Relaxed structures from a DFT study of Hdmap adsorbed on Ni/Si-terminated NiSi(010) (axes b < a < c)

They can include metastable forms and reference structures, such as a clean host or a free molecule. Learned potentials proposed many of the starting structures, and made any amorphous part.

A slab (C5H13NNi40OSi40), relaxed in rev-vdW-DF2 with the first 32 atoms held:
100
Lattice="11.2008 0 0 -5.6004 10.3126 0 0 0 25" pbc="T T F"
Ni 1.742 0.04 6
Ni 7.342 0.04 6
Si -0.473 0.931 6
Si 5.128 0.931 6
Ni 1.058 2.618 6
Ni 6.659 2.618 6
Si 3.273 3.509 6
Si 8.873 3.509 6
Ni 1.742 5.196 6
Ni 7.343 5.196 6
Si -0.473 6.087 6
Si 5.128 6.087 6
Ni 1.058 7.774 6
Ni 6.659 7.774 6
Si -2.328 8.666 6
Si 3.273 8.666 6
Si 2.328 1.647 7.682
Si 7.928 1.647 7.682
Ni -1.058 2.538 7.682
Ni 4.542 2.538 7.682
Si 0.473 4.225 7.682
Si 6.073 4.225 7.682
Ni -1.742 5.117 7.682
Ni 3.858 5.117 7.682
Si -3.273 6.803 7.682
Si 2.328 6.803 7.682
Ni -1.058 7.695 7.682
Ni 4.542 7.695 7.682
Si 0.473 9.382 7.682
Si 6.073 9.382 7.682
Ni -1.742 10.273 7.682
Ni 3.858 10.273 7.682
Ni 7.354 0.041 9.347
Ni 1.75 0.053 9.344
Si -0.453 0.933 9.342
Si 5.135 0.929 9.35
Ni 6.639 2.626 9.349
Si 8.838 3.51 9.333
Si -0.451 6.108 9.326
Ni 1.072 7.794 9.344
Si -2.337 8.686 9.334
Ni 1.075 2.631 9.395
Si 3.285 3.528 9.362
Ni 1.761 5.206 9.377
Ni 7.316 5.203 9.388
Si 5.104 6.094 9.389
Ni 6.641 7.784 9.364
Si 3.291 8.661 9.367
Si 7.94 1.629 11.017
Ni -1.093 2.524 10.987
Ni 4.514 2.531 11.047
Si 0.384 4.254 10.996
Ni -1.749 5.13 10.958
Si -3.219 6.848 10.993
Si 2.32 6.81 11.041
Ni -1.06 7.718 10.975
Si 0.476 9.395 11.035
Si 6.065 9.381 11.03
Ni -1.707 10.273 11.035
Ni 3.882 10.268 11.018
Si 2.346 1.599 11.064
Si 6.055 4.182 11.068
Ni 4.52 7.694 11.114
Ni 3.891 5.148 11.156
Ni 0.984 2.663 12.483
Ni 7.404 5.246 12.489
Ni 1.626 5.264 12.541
Ni 6.732 7.827 12.546
Ni 1.737 0.041 12.594
Ni 7.355 0.083 12.58
Ni 6.7 2.619 12.587
Si 3.064 3.545 12.56
Si 8.821 3.484 12.649
Ni 1.009 7.798 12.571
Si 3.131 8.659 12.646
Si -0.401 0.896 12.669
Si 5.239 0.877 12.7
Si -0.512 6.087 12.691
Si 5.297 6.096 12.72
Si -2.334 8.644 12.706
H 4.636 2.51 14.103
O 3.993 3.314 14.166
H 2.836 5.699 14.79
N 4.918 5.982 14.967
H 5.751 7.933 14.955
H 6.266 4.335 15.13
H 3.97 7.88 15.078
H 1.498 3.631 15.332
H 7.001 5.939 15.257
C 3.658 5.344 15.442
C 4.901 7.399 15.409
C 3.653 3.825 15.501
C 6.124 5.342 15.541
H 2.329 2.178 15.943
C 2.319 3.276 15.973
H 4.465 3.457 16.147
H 3.447 5.702 16.468
H 4.975 7.446 16.51
H 6.044 5.307 16.643
H 2.13 3.598 17.008

A slab (C5H13NNi40OSi40), relaxed in rev-vdW-DF2 with the first 32 atoms held:
100
Lattice="11.2008 0 0 -5.6004 10.3126 0 0 0 25" pbc="T T F"
Ni 1.742 0.04 6
Ni 7.342 0.04 6
Si -0.473 0.931 6
Si 5.128 0.931 6
Ni 1.058 2.618 6
Ni 6.659 2.618 6
Si 3.273 3.509 6
Si 8.873 3.509 6
Ni 1.742 5.196 6
Ni 7.343 5.196 6
Si -0.473 6.087 6
Si 5.128 6.087 6
Ni 1.058 7.774 6
Ni 6.659 7.774 6
Si -2.328 8.666 6
Si 3.273 8.666 6
Si 2.328 1.647 7.682
Si 7.928 1.647 7.682
Ni -1.058 2.538 7.682
Ni 4.542 2.538 7.682
Si 0.473 4.225 7.682
Si 6.073 4.225 7.682
Ni -1.742 5.117 7.682
Ni 3.858 5.117 7.682
Si -3.273 6.803 7.682
Si 2.328 6.803 7.682
Ni -1.058 7.695 7.682
Ni 4.542 7.695 7.682
Si 0.473 9.382 7.682
Si 6.073 9.382 7.682
Ni -1.742 10.273 7.682
Ni 3.858 10.273 7.682
Ni 7.354 0.043 9.342
Si -0.447 0.946 9.346
Si 5.136 0.945 9.347
Si 8.845 3.507 9.329
Si -0.437 6.089 9.322
Ni 6.638 7.784 9.338
Si 3.263 8.649 9.347
Si -2.367 8.685 9.311
Ni 1.746 0.06 9.357
Ni 6.649 2.632 9.359
Ni 1.081 2.652 9.425
Si 3.283 3.529 9.354
Ni 1.759 5.206 9.36
Ni 7.331 5.204 9.352
Si 5.128 6.073 9.361
Ni 1.076 7.778 9.38
Ni -1.756 5.14 10.938
Ni -1.09 7.725 10.922
Si 7.961 1.63 11.017
Ni -1.079 2.562 10.991
Ni 4.524 2.559 11.041
Si -3.279 6.822 11.012
Ni 4.522 7.669 11.022
Si 6.064 9.345 11.035
Si 0.46 9.398 11.01
Ni -1.713 10.276 11.02
Ni 3.88 10.251 10.994
Si 2.361 1.61 11.068
Si 6.108 4.211 11.087
Si 0.434 4.325 11.091
Ni 3.91 5.122 11.107
Si 2.277 6.675 11.133
Ni 7.379 0.048 12.549
Ni 0.98 2.644 12.474
Ni 0.985 7.809 12.531
Ni 1.741 0.039 12.581
Si -0.399 0.882 12.623
Ni 6.701 2.604 12.575
Si 8.809 3.472 12.646
Si 3.03 3.58 12.553
Ni 7.418 5.255 12.599
Ni 6.715 7.824 12.605
Si 3.165 8.606 12.614
Si 5.26 0.857 12.672
Si 5.274 6.11 12.686
Si -0.631 6.18 12.653
Si -2.337 8.632 12.683
Ni 1.521 5.257 12.899
H 4.574 2.485 14.009
O 3.929 3.275 14.157
N 1.681 5.284 15.138
H 0.442 3.548 15.201
H 0.702 7.163 15.196
H 2.323 2.642 15.31
H -0.419 5.094 15.271
H 2.48 7.244 15.275
C 3.224 3.262 15.449
H 3.754 5.331 15.509
C 0.477 4.564 15.617
C 1.598 6.685 15.613
C 2.887 4.707 15.782
H 4.461 1.634 16.158
C 4.158 2.643 16.472
H 5.062 3.258 16.599
H 0.471 4.52 16.725
H 1.546 6.71 16.721
H 2.754 4.775 16.882
H 3.644 2.562 17.439

A slab (C5H13NNi40OSi40), relaxed in rev-vdW-DF2 with the first 32 atoms held:
100
Lattice="11.2008 0 0 -5.6004 10.3126 0 0 0 25" pbc="T T F"
Ni 1.742 0.04 6
Ni 7.342 0.04 6
Si -0.473 0.931 6
Si 5.128 0.931 6
Ni 1.058 2.618 6
Ni 6.659 2.618 6
Si 3.273 3.509 6
Si 8.873 3.509 6
Ni 1.742 5.196 6
Ni 7.343 5.196 6
Si -0.473 6.087 6
Si 5.128 6.087 6
Ni 1.058 7.774 6
Ni 6.659 7.774 6
Si -2.328 8.666 6
Si 3.273 8.666 6
Si 2.328 1.647 7.682
Si 7.928 1.647 7.682
Ni -1.058 2.538 7.682
Ni 4.542 2.538 7.682
Si 0.473 4.225 7.682
Si 6.073 4.225 7.682
Ni -1.742 5.117 7.682
Ni 3.858 5.117 7.682
Si -3.273 6.803 7.682
Si 2.328 6.803 7.682
Ni -1.058 7.695 7.682
Ni 4.542 7.695 7.682
Si 0.473 9.382 7.682
Si 6.073 9.382 7.682
Ni -1.742 10.273 7.682
Ni 3.858 10.273 7.682
Ni 1.753 0.043 9.341
Si 5.154 0.942 9.343
Si 3.236 3.504 9.32
Ni 1.728 5.205 9.349
Si 5.168 6.095 9.317
Ni 1.037 7.784 9.343
Si 3.24 8.69 9.317
Ni 7.347 0.059 9.359
Si -0.469 0.944 9.353
Ni 1.043 2.631 9.358
Ni 6.684 2.65 9.421
Si 8.889 3.528 9.359
Ni 7.364 5.205 9.359
Si -0.479 6.077 9.366
Ni 6.679 7.781 9.381
Si -2.334 8.648 9.351
Ni 3.845 5.136 10.915
Ni 4.518 7.73 10.927
Si 2.36 1.637 11.017
Ni 4.519 2.557 10.97
Si 2.334 6.826 11.007
Ni -1.085 7.668 11.045
Si 0.456 9.347 11.034
Si 6.073 9.398 11.018
Ni -1.727 10.253 10.99
Ni 3.895 10.285 11.04
Si 7.953 1.608 11.072
Ni -1.08 2.563 11.063
Si 0.523 4.198 11.084
Si 6.031 4.321 11.076
Ni -1.691 5.117 11.118
Si -3.324 6.68 11.134
Ni 6.556 2.644 12.471
Ni 6.579 7.803 12.547
Ni 7.331 0.038 12.579
Ni 1.784 0.062 12.562
Si 5.184 0.875 12.631
Ni 1.122 2.62 12.597
Si 8.606 3.57 12.561
Ni 1.854 5.245 12.592
Si -0.273 6.095 12.638
Si 4.966 6.156 12.64
Ni 1.126 7.828 12.598
Si -2.454 8.615 12.619
Si -0.321 0.888 12.663
Si 3.25 3.462 12.663
Si 3.268 8.636 12.686
Ni 7.117 5.258 12.882
H -0.933 2.678 14.035
O -1.73 3.298 14.2
H -1.633 5.697 15.044
H 6.774 3.299 15.116
N 7.482 5.276 15.107
H 8.051 1.2 15.221
H -2.698 7.11 15.186
H 6.156 6.912 15.325
H 5.386 5.309 15.451
C -2.549 6.074 15.519
C 8.889 3.169 15.553
C 7.551 3.888 15.633
C 6.278 5.894 15.713
H 9.712 1.188 15.878
C 8.741 1.703 15.917
H -1.574 3.663 16.205
H -2.428 6.063 16.622
H 7.306 3.897 16.716
H 6.386 5.927 16.816
H 8.343 1.613 16.939

A slab (C5H13NNi40OSi40), relaxed in rev-vdW-DF2 with the first 32 atoms held:
100
Lattice="11.2008 0 0 -5.6004 10.3126 0 0 0 25" pbc="T T F"
Ni 1.742 0.04 6
Ni 7.342 0.04 6
Si -0.473 0.931 6
Si 5.128 0.931 6
Ni 1.058 2.618 6
Ni 6.659 2.618 6
Si 3.273 3.509 6
Si 8.873 3.509 6
Ni 1.742 5.196 6
Ni 7.343 5.196 6
Si -0.473 6.087 6
Si 5.128 6.087 6
Ni 1.058 7.774 6
Ni 6.659 7.774 6
Si -2.328 8.666 6
Si 3.273 8.666 6
Si 2.328 1.647 7.682
Si 7.928 1.647 7.682
Ni -1.058 2.538 7.682
Ni 4.542 2.538 7.682
Si 0.473 4.225 7.682
Si 6.073 4.225 7.682
Ni -1.742 5.117 7.682
Ni 3.858 5.117 7.682
Si -3.273 6.803 7.682
Si 2.328 6.803 7.682
Ni -1.058 7.695 7.682
Ni 4.542 7.695 7.682
Si 0.473 9.382 7.682
Si 6.073 9.382 7.682
Ni -1.742 10.273 7.682
Ni 3.858 10.273 7.682
Ni 1.765 0.045 9.34
Si 5.147 0.914 9.34
Si -0.429 0.956 9.311
Ni 6.65 2.627 9.338
Si 3.249 3.523 9.343
Si 5.158 6.09 9.326
Si 3.244 8.663 9.327
Ni 7.331 0.036 9.377
Ni 1.057 2.644 9.358
Si 8.872 3.523 9.354
Ni 1.72 5.226 9.421
Ni 7.356 5.208 9.367
Si -0.479 6.108 9.357
Ni 1.046 7.787 9.365
Ni 6.676 7.785 9.352
Si -2.322 8.65 9.362
Ni 9.489 0.002 10.917
Ni 4.557 7.713 10.95
Si 2.339 1.615 11.034
Si 7.92 1.652 11.009
Ni -1.09 2.544 11.038
Ni 4.521 2.512 10.985
Si 6.024 4.211 11.011
Ni 3.871 5.141 10.978
Si 6.079 9.396 11.016
Ni -1.717 10.254 11.012
Si 0.452 4.187 11.073
Ni -1.712 5.144 11.057
Si -3.301 6.796 11.088
Si 2.363 6.897 11.095
Ni -1.1 7.696 11.114
Si 0.527 9.255 11.14
Ni 7.405 0.076 12.55
Ni 1.829 5.218 12.49
Ni 1.683 0.094 12.603
Si 5.222 0.876 12.622
Ni 1.069 2.617 12.582
Ni 6.606 2.633 12.553
Si 3.214 3.454 12.637
Si 8.71 3.457 12.625
Ni 7.293 5.194 12.569
Si 5.182 6.041 12.648
Si -0.215 6.157 12.572
Ni 6.587 7.823 12.606
Si 3.421 8.776 12.633
Si -0.462 0.9 12.682
Si -2.479 8.701 12.668
Ni 1.297 7.832 12.921
H -2.115 5.592 13.887
O -1.163 5.844 14.168
H -1.461 7.741 14.964
H 2.925 6.626 15.229
N 1.183 7.837 15.157
H 1.452 9.929 15.232
C -1.115 6.755 15.328
H 3.226 8.383 15.318
H -0.242 9.417 15.29
H 0.788 5.816 15.593
C 2.559 7.576 15.644
C 0.77 9.172 15.64
C 0.33 6.799 15.789
H -3.079 6.11 15.958
C -2.064 6.206 16.372
H -1.731 5.22 16.728
H 0.798 9.206 16.748
H 2.567 7.526 16.751
H 0.342 6.963 16.886
H -2.106 6.897 17.227

A slab (C5H13NNi40OSi40), relaxed in rev-vdW-DF2 with the first 32 atoms held:
100
Lattice="11.2008 0 0 -5.6004 10.3126 0 0 0 25" pbc="T T F"
Ni 1.742 0.04 6
Ni 7.342 0.04 6
Si -0.473 0.931 6
Si 5.128 0.931 6
Ni 1.058 2.618 6
Ni 6.659 2.618 6
Si 3.273 3.509 6
Si 8.873 3.509 6
Ni 1.742 5.196 6
Ni 7.343 5.196 6
Si -0.473 6.087 6
Si 5.128 6.087 6
Ni 1.058 7.774 6
Ni 6.659 7.774 6
Si -2.328 8.666 6
Si 3.273 8.666 6
Si 2.328 1.647 7.682
Si 7.928 1.647 7.682
Ni -1.058 2.538 7.682
Ni 4.542 2.538 7.682
Si 0.473 4.225 7.682
Si 6.073 4.225 7.682
Ni -1.742 5.117 7.682
Ni 3.858 5.117 7.682
Si -3.273 6.803 7.682
Si 2.328 6.803 7.682
Ni -1.058 7.695 7.682
Ni 4.542 7.695 7.682
Si 0.473 9.382 7.682
Si 6.073 9.382 7.682
Ni -1.742 10.273 7.682
Ni 3.858 10.273 7.682
Ni 1.769 0.038 9.344
Si -0.441 0.945 9.325
Si 5.138 0.92 9.345
Ni 6.651 2.632 9.339
Si 3.25 3.517 9.343
Si 5.16 6.095 9.325
Si 3.241 8.672 9.322
Ni 7.333 0.044 9.355
Ni 1.054 2.635 9.356
Si 8.879 3.539 9.361
Ni 1.718 5.218 9.405
Ni 7.359 5.212 9.375
Si -0.505 6.106 9.393
Ni 1.036 7.781 9.352
Ni 6.678 7.787 9.35
Si -2.301 8.647 9.383
Ni 4.543 7.717 10.941
Si 2.35 1.618 11.026
Si 7.916 1.638 11.004
Ni -1.088 2.542 11.027
Ni 4.526 2.516 10.995
Si 6.018 4.222 11.012
Ni 3.869 5.139 10.968
Si 2.361 6.88 11.043
Si 6.066 9.402 11.012
Ni -1.717 10.253 11.04
Ni 3.882 10.296 10.954
Si 0.453 4.197 11.057
Si -3.301 6.805 11.076
Si 0.484 9.326 11.069
Ni -1.708 5.15 11.156
Ni -1.09 7.676 11.165
Ni 7.39 0.068 12.543
Ni 1.829 5.226 12.483
Ni 1.688 0.097 12.594
Ni 1.079 2.625 12.557
Ni 6.605 2.642 12.553
Si 3.224 3.461 12.649
Si 8.682 3.481 12.567
Ni 7.254 5.229 12.564
Ni 6.565 7.826 12.584
Si -0.449 0.91 12.674
Si 5.212 0.895 12.666
Si -0.257 6.075 12.736
Si 5.123 6.069 12.667
Ni 1.206 7.84 12.711
Si -2.505 8.683 12.669
Si 3.371 8.705 12.678
O 0.218 8.482 14.507
H 0.306 9.468 14.485
H -1.322 3.809 14.681
H 0.454 3.959 14.839
H -2.714 5.73 14.832
N -0.608 5.798 14.908
H 1.448 6.156 15.113
H -2.043 7.353 15.122
C -0.512 4.344 15.197
C -1.928 6.289 15.364
C 0.525 6.434 15.654
C 0.465 7.942 15.816
H 2.616 8.212 15.775
H -0.607 4.178 16.284
C 1.761 8.467 16.419
H -2.04 6.127 16.451
H -0.388 8.223 16.461
H 1.719 9.561 16.519
H 0.564 5.985 16.663
H 1.924 8.039 17.42
